Relaxed surfaces of PdBi7Na8Sb2 (P4/mmm)

Miller indices refer to the conventional cell with roughly a = 3.4 Å, c = 41.8 Å. A slab's termination, or an adsorbate's site, needn't be the most stable one. Unless it was free, the lattice is the bulk crystal's, which may come from another functional.

A (110) slab (35 Bi, 40 Na, 5 Pd and 10 Sb atoms), relaxed in r2SCAN+rVV10 with the first 18 atoms held:
90
Lattice="4.7665 0 0 0 42.1453 0 0 0 24.353" pbc="T T F"
Pd 0 0 12.176
Bi 2.383 1.791 12.176
Na 0 4.404 12.176
Sb 2.383 6.591 12.176
Na 0 8.875 12.176
Bi 2.383 11.338 12.176
Na 0 13.774 12.176
Bi 2.383 16.209 12.176
Na 0 18.641 12.176
Bi 2.383 21.073 12.176
Na 0 23.505 12.176
Bi 2.383 25.936 12.176
Na 0 28.371 12.176
Bi 2.383 30.807 12.176
Na 0 33.27 12.176
Sb 2.383 35.554 12.176
Na 0 37.741 12.176
Bi 2.383 40.354 12.176
Na 0 13.816 7.049
Na 0 18.655 7.046
Na 0 23.49 7.046
Na 0 28.33 7.049
Na 0 4.503 7.086
Na 0 8.92 7.117
Na 0 33.226 7.117
Na 0 37.642 7.086
Bi 2.383 1.596 7.429
Bi 2.383 21.073 7.442
Bi 2.383 40.55 7.429
Sb 2.383 6.63 7.549
Bi 2.383 11.412 7.474
Bi 2.383 16.228 7.452
Bi 2.383 25.917 7.452
Bi 2.383 30.734 7.474
Sb 2.383 35.515 7.549
Pd 0 0 7.893
Bi 0 16.226 9.644
Bi 0 21.073 9.644
Bi 0 25.919 9.644
Na 2.383 4.407 9.744
Sb 0 6.619 9.667
Bi 0 11.388 9.654
Na 2.383 18.653 9.747
Na 2.383 23.493 9.747
Bi 0 30.758 9.654
Sb 0 35.527 9.667
Na 2.383 37.738 9.744
Bi 0 1.918 9.827
Na 2.383 8.935 9.779
Na 2.383 13.809 9.758
Na 2.383 28.336 9.758
Na 2.383 33.21 9.779
Bi 0 40.227 9.827
Pd 2.383 0 9.868
Pd 2.383 0 14.485
Bi 0 1.918 14.526
Bi 0 40.227 14.526
Na 2.383 4.407 14.609
Na 2.383 8.935 14.574
Na 2.383 13.809 14.595
Na 2.383 18.653 14.606
Na 2.383 23.493 14.606
Na 2.383 28.336 14.595
Na 2.383 33.21 14.574
Na 2.383 37.738 14.609
Sb 0 6.619 14.686
Bi 0 11.388 14.699
Bi 0 16.226 14.709
Bi 0 21.073 14.709
Bi 0 25.919 14.709
Bi 0 30.758 14.699
Sb 0 35.527 14.686
Pd 0 0 16.46
Sb 2.383 6.63 16.804
Sb 2.383 35.515 16.804
Bi 2.383 1.596 16.924
Bi 2.383 11.412 16.879
Bi 2.383 16.228 16.901
Bi 2.383 21.073 16.911
Bi 2.383 25.917 16.901
Bi 2.383 30.734 16.879
Bi 2.383 40.55 16.924
Na 0 8.92 17.236
Na 0 33.226 17.236
Na 0 4.503 17.267
Na 0 13.816 17.304
Na 0 18.655 17.307
Na 0 23.49 17.307
Na 0 28.33 17.304
Na 0 37.642 17.267

A (001) slab (7 Bi, 8 Na, 1 Pd and 2 Sb atoms), relaxed in r2SCAN+rVV10 with the first 13 atoms held:
18
Lattice="3.3704 0 0 0 3.3704 0 0 0 54.3523" pbc="T T F"
Na 1.685 1.685 13.605
Sb 0 0 15.792
Na 1.685 1.685 18.076
Bi 0 0 20.539
Na 1.685 1.685 22.975
Bi 0 0 25.41
Na 1.685 1.685 27.841
Bi 0 0 30.274
Na 1.685 1.685 32.706
Bi 0 0 35.137
Na 1.685 1.685 37.572
Bi 0 0 40.008
Na 1.685 1.685 42.471
Bi 0 0 7.514
Pd 1.685 1.685 9.217
Bi 0 0 11.04
Sb 0 0 44.751
Na 1.685 1.685 46.826

A (111) slab (35 Bi, 40 Na, 5 Pd and 10 Sb atoms), relaxed in r2SCAN+rVV10 with the first 33 atoms held:
90
Lattice="4.7665 0 0 2.3832 42.2127 0 0 0 26.5697" pbc="T T F"
Na 2.383 23.198 11.218
Bi 4.766 25.626 11.355
Na 2.383 28.057 11.492
Bi 4.766 30.489 11.63
Na 2.383 32.948 11.769
Sb 4.766 35.228 11.898
Na 2.383 37.412 12.021
Bi 4.766 40.021 12.169
Pd 2.383 41.809 12.27
Bi 2.383 1.384 12.371
Na 4.766 3.993 12.519
Sb 2.383 6.177 12.642
Na 4.766 8.457 12.771
Bi 2.383 10.916 12.91
Na 4.766 13.349 13.048
Bi 2.383 15.78 13.185
Na 4.766 18.207 13.322
Bi 2.383 20.635 13.46
Na 4.766 23.064 13.597
Bi 2.383 25.491 13.734
Na 4.766 27.922 13.872
Bi 2.383 30.355 14.009
Na 4.766 32.814 14.148
Sb 2.383 35.094 14.277
Na 4.766 37.278 14.401
Bi 2.383 39.886 14.548
Pd 4.766 41.674 14.649
Bi 4.766 1.25 14.751
Na 2.383 3.859 14.898
Sb 4.766 6.043 15.022
Na 2.383 8.323 15.151
Bi 4.766 10.782 15.29
Na 2.383 13.214 15.427
Na 4.767 4.346 7.453
Bi 4.767 40.543 7.47
Bi 2.384 1.46 7.655
Na 4.768 8.786 7.714
Na 4.768 13.704 7.928
Sb 2.383 6.464 8.014
Pd 2.384 42.057 8.076
Bi 2.384 11.262 8.209
Na 4.767 18.535 8.205
Bi 2.384 16.085 8.471
Na 4.766 23.412 8.525
Bi 2.383 20.943 8.746
Na 4.766 28.206 8.83
Bi 2.383 25.771 9.113
Na 4.767 33.049 9.149
Na 4.767 37.326 9.103
Bi 2.383 30.583 9.4
Sb 2.384 35.309 9.734
Bi 2.382 39.975 9.819
Pd 4.771 41.945 9.997
Bi 4.768 1.668 10.087
Na 2.387 4.142 10.106
Sb 4.774 6.353 10.112
Na 2.387 8.655 10.371
Bi 4.77 11.116 10.365
Na 2.385 13.53 10.626
Bi 4.769 15.949 10.66
Na 2.384 18.368 10.896
Bi 4.767 20.792 10.936
Bi 4.767 15.635 15.711
Na 2.383 18.066 15.75
Bi 4.766 20.48 15.987
Na 2.383 22.906 16.032
Bi 4.766 25.33 16.293
Na 2.383 27.765 16.303
Bi 4.765 30.191 16.547
Na 2.382 32.644 16.537
Sb 4.765 34.961 16.697
Pd 2.388 41.549 16.715
Na 2.383 37.254 16.773
Bi 4.77 39.926 17.033
Bi 2.388 0.936 17.165
Sb 2.38 5.923 17.203
Na 4.765 3.804 17.55
Bi 2.382 10.67 17.518
Na 4.765 8.168 17.769
Bi 2.383 15.485 17.89
Na 4.766 13.013 18.112
Bi 2.383 20.344 18.186
Na 4.766 17.902 18.436
Bi 2.383 25.205 18.461
Na 4.766 22.736 18.715
Bi 2.383 30.061 18.71
Sb 2.384 34.871 18.855
Na 4.766 27.62 18.987
Na 4.766 32.555 19.166
Na 4.767 36.716 19.517

A (112) slab (35 Bi, 40 Na, 5 Pd and 10 Sb atoms), relaxed in r2SCAN+rVV10:
90
Lattice="4.7665 0 0 0 42.414 0 0 0 26.4806" pbc="T T F"
Na 2.383 13.997 7.299
Bi 0 11.564 7.44
Na 0 33.254 7.627
Na 0 37.462 7.745
Na 2.383 18.656 7.861
Bi 0 16.249 8.005
Sb 2.383 35.366 8.039
Na 2.383 23.412 8.397
Bi 2.383 40.45 8.399
Bi 0 20.978 8.528
Na 0 4.172 8.584
Bi 2.383 1.214 8.685
Na 0 8.582 8.883
Na 2.383 28.321 9
Pd 0 41.992 9.023
Bi 0 25.783 9.076
Sb 2.383 6.281 9.229
Bi 2.383 11.214 9.448
Bi 0 30.59 9.703
Na 0 13.595 10.026
Na 2.383 32.915 10.067
Bi 2.383 15.97 10.195
Sb 0 35.252 10.253
Na 2.383 37.418 10.411
Na 0 18.335 10.572
Bi 2.383 20.724 10.716
Bi 0 39.877 10.742
Pd 2.383 41.827 10.96
Bi 0 1.344 11.097
Na 0 23.099 11.085
Na 2.383 3.851 11.201
Bi 2.383 25.512 11.228
Sb 0 6.09 11.287
Na 2.383 8.444 11.634
Na 0 27.903 11.648
Bi 0 10.815 12.091
Bi 2.383 30.257 12.057
Na 2.383 13.262 12.39
Na 0 32.748 12.431
Sb 2.383 34.989 12.648
Bi 0 15.639 12.714
Na 0 37.058 12.883
Na 2.383 18.017 12.984
Bi 2.383 39.82 13.072
Bi 0 20.404 13.24
Pd 0 41.611 13.24
Bi 2.383 0.987 13.409
Na 2.383 22.79 13.497
Na 0 3.749 13.598
Sb 2.383 5.818 13.833
Bi 0 25.168 13.767
Na 0 8.059 14.05
Na 2.383 27.545 14.09
Bi 2.383 10.55 14.423
Bi 0 29.992 14.39
Na 0 12.904 14.833
Na 2.383 32.363 14.847
Sb 0 34.717 15.193
Bi 2.383 15.295 15.253
Na 2.383 36.956 15.28
Na 0 17.708 15.396
Bi 0 39.463 15.384
Pd 2.383 41.394 15.521
Bi 0 0.93 15.738
Bi 2.383 20.083 15.764
Na 0 22.472 15.908
Na 2.383 3.389 16.07
Sb 0 5.556 16.228
Bi 2.383 24.837 16.285
Na 2.383 7.892 16.414
Na 0 27.213 16.454
Bi 0 10.217 16.778
Bi 2.383 29.593 17.033
Sb 2.383 34.526 17.252
Bi 0 15.024 17.404
Na 2.383 12.486 17.481
Pd 0 41.229 17.458
Na 0 32.225 17.597
Bi 2.383 39.593 17.795
Na 0 36.636 17.897
Bi 0 19.829 17.953
Bi 2.383 0.357 18.081
Na 2.383 17.395 18.084
Sb 2.383 5.441 18.442
Bi 0 24.558 18.475
Na 2.383 22.151 18.619
Na 0 3.345 18.736
Na 0 7.553 18.853
Bi 0 29.243 19.041
Na 2.383 26.81 19.181

A (113) slab (35 Bi, 40 Na, 5 Pd and 10 Sb atoms), relaxed in r2SCAN+rVV10 with the first 33 atoms held:
90
Lattice="4.7665 0 0 2.3832 42.7475 0 0 0 26.5998" pbc="T T F"
Na 2.383 12.783 11.327
Na 4.766 27.573 11.419
Pd 2.383 41.552 11.373
Bi 2.383 0.57 11.672
Bi 4.766 15.184 11.734
Bi 2.383 29.975 11.826
Na 4.766 3.146 12.109
Na 2.383 17.581 12.141
Na 4.766 32.403 12.238
Sb 2.383 5.303 12.475
Bi 4.766 19.979 12.548
Sb 2.383 34.654 12.62
Na 4.766 7.554 12.857
Na 2.383 22.376 12.954
Na 4.766 36.811 12.986
Bi 2.383 9.982 13.269
Bi 4.766 24.774 13.361
Bi 2.383 39.387 13.423
Na 4.766 12.385 13.677
Pd 4.766 41.153 13.722
Na 2.383 27.174 13.768
Bi 4.766 0.171 14.022
Bi 2.383 14.785 14.084
Bi 4.766 29.576 14.176
Na 2.383 2.747 14.459
Na 4.766 17.182 14.49
Na 2.383 32.004 14.588
Sb 4.766 4.904 14.825
Bi 2.383 19.58 14.897
Sb 4.766 34.256 14.97
Na 2.383 7.156 15.207
Na 4.766 21.978 15.304
Na 2.383 36.413 15.336
Na 4.91 4.565 6.955
Na 4.687 33.234 7.519
Na 4.674 37.305 7.811
Sb 2.553 6.141 7.919
Na 4.809 8.401 7.878
Bi 4.768 20.935 7.933
Na 2.386 23.385 7.908
Sb 2.228 35.264 8.009
Bi 2.374 10.823 8.638
Na 4.767 13.297 8.676
Bi 4.774 25.64 8.714
Bi 2.399 40.292 8.727
Na 2.399 28.137 8.751
Bi 4.763 0.739 9.213
Na 4.769 17.921 9.333
Pd 4.762 41.829 9.394
Bi 2.388 15.535 9.526
Bi 4.799 30.381 9.493
Na 2.194 3.47 9.665
Bi 2.382 20.485 9.925
Na 2.483 32.686 9.891
Sb 4.391 5.702 10.173
Sb 5.139 35.034 10.315
Na 2.232 8.024 10.491
Na 2.581 37.206 10.467
Na 4.764 22.861 10.597
Bi 4.697 10.429 10.775
Bi 2.375 25.239 10.863
Bi 4.796 39.635 11.018
Bi 4.771 38.855 15.653
Bi 4.752 9.607 15.775
Bi 2.362 24.28 15.865
Pd 2.481 40.776 15.963
Na 2.378 11.994 16.088
Na 4.742 26.667 16.12
Bi 4.797 42.704 16.353
Bi 4.762 14.347 16.503
Na 2.383 16.823 16.822
Bi 2.329 29.047 16.775
Sb 2.685 4.571 16.974
Sb 2.111 33.896 17.12
Bi 4.766 19.127 17.248
Na 0.231 2.504 17.389
Na 4.616 31.629 17.357
Na 4.902 6.736 17.826
Bi 2.418 9.226 17.905
Pd 4.836 40.445 17.86
Na 2.381 21.376 17.979
Bi 4.759 23.886 18.011
Na 4.558 35.84 17.961
Bi 2.424 38.8 18.098
Bi 2.451 41.875 18.635
Na 4.776 11.603 18.726
Bi 2.386 14.074 18.72
Na 2.36 26.154 18.813
Bi 4.73 28.604 18.765
Na 4.767 16.339 19.228
